Relaxed surfaces of Ge3CdZn2As2P4 (I-42d)

Miller indices refer to the conventional cell with roughly a = 5.6 Å, c = 32.7 Å. A slab's termination, or an adsorbate's site, needn't be the most stable one. Unless it was free, the lattice is the bulk crystal's, which may come from another functional.

A (001) slab (8 As, 4 Cd, 12 Ge, 16 P and 8 Zn atoms), relaxed in r2SCAN:
48
Lattice="5.6187 0 0 0 11.2374 0 0 0 30.8074" pbc="T T F"
As 4.709 1.955 7.115
As 0.941 3.627 7.112
Ge 2.816 2.778 8.533
Ge 2.123 8.947 8.731
Zn 5.311 0.387 8.833
Zn 0.28 5.169 8.83
P 1.633 6.903 9.752
P 1.602 1.277 9.915
P 4.031 4.284 9.907
P 4.06 9.877 9.864
Cd 0.037 2.81 11.238
Cd 0.052 8.416 11.166
Ge 2.847 5.649 11.339
Ge 2.872 11.226 11.361
P 4.224 1.317 12.719
P 1.49 4.316 12.697
P 4.238 6.959 12.682
P 1.492 9.893 12.691
Zn 2.85 2.815 13.966
Ge 0.044 5.62 14.006
Zn 2.865 8.429 13.972
Ge 0.059 11.229 14.004
As 1.451 1.407 15.404
As 4.258 4.214 15.404
As 1.451 7.021 15.403
As 4.276 9.833 15.404
Zn 2.865 -0.001 16.836
Ge 0.044 2.808 16.801
Zn 2.85 5.613 16.841
Ge 0.059 8.436 16.803
P 4.238 1.469 18.125
P 1.49 4.112 18.111
P 4.224 7.111 18.088
P 1.492 9.772 18.116
Ge 2.872 8.439 19.446
Ge 2.847 2.779 19.468
Cd 0.052 0.012 19.641
Cd 0.037 5.618 19.57
P 4.031 4.144 20.9
P 1.602 7.151 20.893
P 4.06 9.788 20.944
P 1.633 1.525 21.056
Zn 0.28 3.259 21.977
Zn 5.311 8.041 21.974
Ge 2.123 10.718 22.076
Ge 2.816 5.65 22.274
As 0.941 4.801 23.696
As 4.709 6.473 23.692

A (001) slab (8 As, 4 Cd, 12 Ge, 16 P and 8 Zn atoms), relaxed in r2SCAN with the first 16 atoms held:
48
Lattice="7.946 0 0 0 7.946 0 0 0 29.4016" pbc="T T F"
P 1.959 0.114 12.701
P 2.015 3.86 12.701
P 5.932 4.087 12.701
P 5.988 7.833 12.701
Ge 0 0 13.998
Zn 3.973 0 13.979
Zn 0 3.973 13.979
Ge 3.973 3.973 13.998
As 3.985 1.998 15.404
As 7.934 1.975 15.404
As 3.961 5.948 15.404
As 0.012 5.971 15.404
Zn 1.987 1.987 16.829
Ge 5.96 1.987 16.809
Ge 1.987 5.96 16.809
Zn 5.96 5.96 16.829
As 5.988 0.787 7.29
As 5.93 3.187 7.287
As 2.016 4.759 7.287
As 1.958 7.159 7.29
Ge 0 3.973 8.547
Zn 0 0 8.62
Ge 3.973 0 8.551
Zn 3.973 3.973 8.62
P 0.175 2.023 9.883
P 3.799 1.951 9.885
P 7.771 5.923 9.883
P 4.147 5.995 9.885
Cd 5.961 1.987 11.237
Cd 1.985 5.959 11.237
Ge 1.985 1.987 11.314
Ge 5.961 5.959 11.314
P 5.868 0.032 18.138
P 6.028 3.949 18.095
P 1.918 3.997 18.095
P 2.078 7.914 18.138
Ge 0 3.973 19.412
Ge 3.973 0 19.509
Cd 0 0 19.604
Cd 3.973 3.973 19.638
P 0.151 2.162 20.912
P 7.795 5.784 20.912
P 3.91 1.752 21.114
P 4.037 6.194 21.114
Zn 5.944 2.715 21.616
Zn 2.002 5.231 21.616
Ge 2.062 2.776 22.171
Ge 5.884 5.17 22.171

A (110) slab (12 As, 6 Cd, 18 Ge, 24 P and 12 Zn atoms), relaxed in r2SCAN:
72
Lattice="7.946 0 0 -3.973 16.4274 0 0 0 24.5395" pbc="T T F"
P 1.937 6.806 6.804
As -1.972 12.358 6.9
P 5.804 1.475 7.004
As 2.073 12.325 7.216
P 2.147 1.47 7.287
P 6.03 6.99 7.305
Cd 7.883 0.255 7.654
Zn 3.905 5.839 7.662
Ge 0.113 5.86 7.68
Ge 4.082 0.32 7.769
Zn -0.066 11.206 7.836
Ge 4.16 11.234 7.791
Cd 1.963 8.063 9.077
Zn -2.03 13.543 9.135
P -0.02 14.878 9.09
Zn 5.907 2.543 9.157
As -0.058 4.036 9.224
Ge 1.956 2.668 9.273
As 3.963 4.047 9.322
Ge 5.951 8.169 9.318
P 4.045 9.524 9.32
Ge 1.977 13.621 9.265
P -0.089 9.518 9.443
P 3.952 14.89 9.422
P 1.858 1.334 11.227
P 6.076 1.294 11.205
P 5.921 6.748 11.197
Cd -0.03 16.337 11.227
Ge 3.973 5.43 11.319
Zn -0.014 5.481 11.263
P 2.025 6.749 11.316
Zn 3.949 10.823 11.335
As -1.965 12.219 11.254
As 1.967 12.258 11.297
Ge 3.979 16.318 11.301
Ge 0.015 10.812 11.389
Zn 1.962 2.609 13.204
Ge 5.974 2.599 13.15
As -0.019 4.045 13.242
Ge 1.993 8.104 13.238
Ge -1.987 13.643 13.221
P 4.012 14.963 13.224
As 3.994 4.005 13.286
Cd 5.93 8.123 13.313
P 0.117 9.508 13.335
P 3.845 9.548 13.313
Zn 1.972 13.694 13.276
P -0.039 14.961 13.342
P 5.871 1.305 15.097
P 1.965 6.676 15.118
P 2.059 1.31 15.22
As -1.996 12.261 15.218
Ge -0.009 16.383 15.221
Ge -0.01 5.407 15.274
Ge 3.943 10.881 15.267
As 1.928 12.25 15.315
Zn 3.929 5.329 15.405
P 5.94 6.664 15.45
Zn -0.052 10.757 15.382
Cd 3.95 16.277 15.463
Ge 2.173 3.021 16.748
Zn 5.894 2.992 16.704
Ge -1.878 8.534 16.771
Cd 1.924 8.469 16.886
Zn -2.055 14.053 16.878
Ge 2.1 14.073 16.859
P 0.07 15.204 17.235
As 0.086 4.111 17.323
P 4.134 9.684 17.253
P -0.156 9.689 17.536
As 3.988 4.144 17.639
P 3.923 15.02 17.735

A (101) slab (8 As, 4 Cd, 12 Ge, 16 P and 8 Zn atoms), relaxed in r2SCAN with the first 20 atoms held:
48
Lattice="5.6187 0 0 -2.8093 16.6659 0 0 0 26.2702" pbc="T T F"
Zn 2.809 13.549 11.03
P 4.114 6.486 11.185
Cd 0 16.192 11.482
P 1.465 9.26 11.62
Ge 0 2.189 11.937
As -1.388 11.907 12.174
Ge 2.809 4.96 12.411
P 1.465 14.555 12.728
Cd 0 7.623 12.866
P 1.305 0.663 13.162
Zn 2.809 10.266 13.318
As 4.214 3.341 13.542
Ge 0 13.056 13.796
P 1.505 5.992 14.074
Ge 2.809 15.719 14.251
P -1.465 8.753 14.586
Zn 2.809 1.696 14.703
As 1.388 11.434 14.943
Zn 0 4.505 15.183
P -1.465 14.115 15.3
P 0.859 16.058 7.316
P 2.064 0.968 7.474
Ge 0.15 0.054 8.627
P 0.861 7.68 8.565
Ge 0.235 14.329 8.744
P -0.846 9.164 8.888
As 1.474 12.357 9.2
Zn 2.659 2.23 9.357
P -1.621 15.021 9.792
Zn 0.264 5.849 9.865
Ge 2.793 8.14 10.054
P 4.481 1.153 10.254
Ge 0.069 10.742 10.497
As 1.416 3.829 10.703
Ge 2.864 7.104 15.676
P 4.307 0.205 15.833
Ge -0.002 9.761 16.124
As 1.432 2.861 16.198
Zn 3.208 12.212 16.312
P 4.246 5.57 16.835
Cd -0.66 16.022 16.96
P 1.286 8.066 17.185
Ge 0.184 1.153 17.417
Zn 2.863 9.541 17.813
Ge 2.871 3.972 17.855
As -1.025 11.069 17.942
Cd 0.466 4.418 18.794
As 4.364 2.403 19.076

A (105) slab (12 As, 6 Cd, 18 Ge, 24 P and 12 Zn atoms), relaxed in r2SCAN with the first 26 atoms held:
72
Lattice="5.6187 0 0 -2.8093 21.6141 0 0 0 26.9898" pbc="T T F"
P 1.505 10.853 11.259
Cd 0 8.834 11.46
P 1.465 6.789 11.692
Ge 0 4.955 11.84
As 1.388 2.974 11.994
Ge 0 0.992 12.148
P -1.344 20.773 12.297
Cd 2.809 18.728 12.528
P -1.305 16.709 12.729
Zn 2.809 14.864 12.92
As -1.405 12.857 13.075
Ge 2.809 10.887 13.216
P 4.114 8.948 13.486
Ge 2.809 7.008 13.596
P 4.154 5.093 13.675
Zn 2.809 3.144 13.988
As 4.231 1.148 14.129
Zn 0 20.766 14.271
P 1.344 18.817 14.584
Ge 0 16.902 14.663
P 1.305 14.962 14.773
Ge 0 13.024 15.043
As 1.405 11.053 15.184
Zn 0 9.046 15.339
P 1.505 7.201 15.529
Cd 0 5.182 15.731
P 1.6 10.503 7.416
As 1.479 6.723 7.506
P 1.693 2.936 7.786
Cd 0.682 12.9 7.886
Ge 0.338 8.73 8.13
Ge 0.492 4.694 8.342
P -1.154 20.265 8.307
Cd 0.452 0.831 8.571
As -1.398 16.378 8.586
Ge 2.626 14.497 8.853
Zn 3.086 18.526 9.049
Ge 2.903 10.756 9.348
P -1.466 12.717 9.264
P 4.099 8.745 9.417
Zn 2.813 6.766 9.678
As 4.234 4.781 9.843
Zn 2.774 2.737 9.95
P 4.149 0.819 10.28
Ge -0.067 20.495 10.299
P 1.243 18.55 10.506
Ge -0.095 16.606 10.682
As 1.418 14.729 10.969
Zn 0.034 12.745 11.119
P 1.541 3.152 15.871
Ge 0.031 1.43 16.15
As -1.48 20.962 16.254
Ge 2.732 18.934 16.507
P -1.373 17.105 16.585
Cd 2.695 15.101 16.925
P -1.333 13.068 16.986
Zn 2.808 11.25 17.188
As 4.144 9.219 17.306
Ge 2.751 7.234 17.507
P 3.927 5.296 17.736
Ge 2.679 3.307 17.877
Zn 0.115 20.33 17.893
Zn 0.362 16.989 18.201
P 4.71 1.891 18.318
Ge 0.355 13.212 18.523
As 1.778 18.936 18.746
Ge 0.321 9.348 18.811
Zn 0.186 5.328 19.063
P 1.457 11.288 19.232
P 1.325 15.077 19.187
P 0.751 3.056 19.364
As 1.466 7.373 19.584

A (106) slab (24 As, 12 Cd, 36 Ge, 48 P and 24 Zn atoms), relaxed in r2SCAN:
144
Lattice="5.6187 0 0 0 47.0738 0 0 0 24.3732" pbc="T T F"
P 3.988 11.525 6.852
P 4.409 27.387 6.865
As 4.414 7.594 7.048
P 4.402 23.055 7.019
As 4.159 31.173 6.959
As 4.345 43.112 7.023
As 4.28 19.184 7.129
P 4.528 39.144 7.082
P 3.928 46.856 7.124
P 4.204 15.307 7.16
P 4.274 34.89 7.238
P 4.311 3.521 7.384
Cd 3.191 25.219 7.441
Ge 3.208 29.076 7.62
Cd 3.094 37.161 7.56
Zn 3.201 5.619 7.747
Zn 3.059 9.508 7.693
Ge 3.113 13.346 7.739
Zn 3.054 21.283 7.685
Zn 3.295 41.006 7.732
Ge 3.118 17.214 7.81
Ge 3.008 33.084 7.812
Ge 3.069 44.841 7.872
Ge 3.041 1.709 7.958
Cd 5.436 11.431 9.023
Ge 5.473 23.177 9.031
Zn 5.511 27.038 8.99
P 1.221 21.255 9.122
P 1.264 25.089 9.133
As 1.34 29.068 9.137
Zn 5.537 31.066 9.098
P 1.178 33.072 9.129
Ge 5.514 38.936 9.135
Ge 5.458 7.562 9.199
Zn 5.582 15.284 9.165
Ge 5.557 19.323 9.212
Ge 5.54 35.077 9.199
As 1.335 40.916 9.248
Cd 5.514 46.763 9.211
As 1.334 5.624 9.32
P 1.326 9.398 9.305
P 1.416 13.432 9.293
As 1.311 17.302 9.319
P 1.244 36.989 9.256
Zn 5.428 42.866 9.293
P 1.342 1.746 9.446
Ge 5.587 3.653 9.353
P 1.377 44.722 9.439
P 4.215 23.26 11.043
Ge 2.703 25.064 11.028
As 4.108 27.064 11.039
P 4.079 7.553 11.147
P 4.179 30.892 11.074
P 4.229 35.047 11.14
Zn 2.714 36.91 11.144
Ge 2.703 9.449 11.223
P 4.047 11.382 11.207
As 4.121 15.295 11.157
P 4.25 19.166 11.177
Cd 2.728 21.207 11.172
Ge 2.713 29.054 11.164
Cd 2.763 32.99 11.174
As 4.163 38.906 11.196
P 4.01 42.823 11.229
As 4.155 3.607 11.325
Ge 2.72 13.314 11.254
Zn 2.756 17.327 11.346
Ge 2.703 40.855 11.269
Zn 2.767 1.582 11.385
Zn 2.704 5.609 11.357
Ge 2.704 44.769 11.385
P 4.077 46.669 11.356
Zn 5.565 11.336 13.028
Zn 5.513 23.055 13.017
As 1.346 25.056 13.048
Zn 5.577 27.081 12.988
P 1.267 29.069 13.018
Ge 5.513 30.968 12.988
Ge 5.529 15.349 13.119
Ge 5.513 19.214 13.15
P 1.201 32.914 13.144
Ge 5.512 34.882 13.104
Cd 5.537 7.456 13.202
P 1.441 9.497 13.196
As 1.312 13.368 13.216
P 1.237 17.281 13.166
P 1.27 21.11 13.226
As 1.354 36.831 13.177
Zn 5.523 38.827 13.229
P 1.42 40.69 13.233
Cd 5.572 42.747 13.2
Ge 5.522 46.683 13.209
As 1.299 1.599 13.334
Ge 5.513 3.6 13.345
P 1.406 5.403 13.33
P 1.369 44.845 13.299
P 4.152 26.918 14.928
P 4.187 31.015 14.934
Ge 2.778 25.01 15.021
As 4.12 11.362 15.055
P 4.225 15.232 15.08
P 4.135 19.265 15.068
As 4.143 23.039 15.053
Zn 2.618 32.871 15.08
As 4.145 34.822 15.125
P 4.053 38.748 15.118
P 4.074 3.574 15.24
Ge 2.748 9.34 15.162
Zn 2.773 13.38 15.209
Ge 2.649 21.101 15.174
Cd 2.705 28.974 15.162
Ge 2.704 36.801 15.238
Ge 2.73 40.661 15.174
P 3.987 42.665 15.245
As 4.15 46.669 15.236
Ge 2.663 5.486 15.342
P 4.031 7.409 15.251
Zn 2.727 44.671 15.275
Zn 2.702 1.626 15.384
Cd 2.627 17.232 15.35
Ge 0.232 26.955 16.415
Ge 0.26 30.896 16.501
Ge 0.309 11.45 16.564
Ge 0.304 15.318 16.635
Zn 0.392 23.044 16.626
Zn 0.485 34.731 16.642
Ge 0.199 42.653 16.561
Zn 0.244 7.38 16.688
Zn 0.249 19.155 16.68
Cd 0.284 38.576 16.814
Ge 0.398 46.661 16.754
Cd 0.382 3.445 16.932
P 1.501 25.142 16.989
P 1.465 40.847 17.135
As 1.47 9.48 17.244
P 1.395 13.356 17.213
P 1.119 28.881 17.25
As 1.605 21.07 17.326
P 1.719 36.594 17.291
P 1.593 5.609 17.354
As 1.536 32.626 17.35
As 1.349 44.564 17.414
P 1.599 1.276 17.509
P 1.179 17.138 17.522
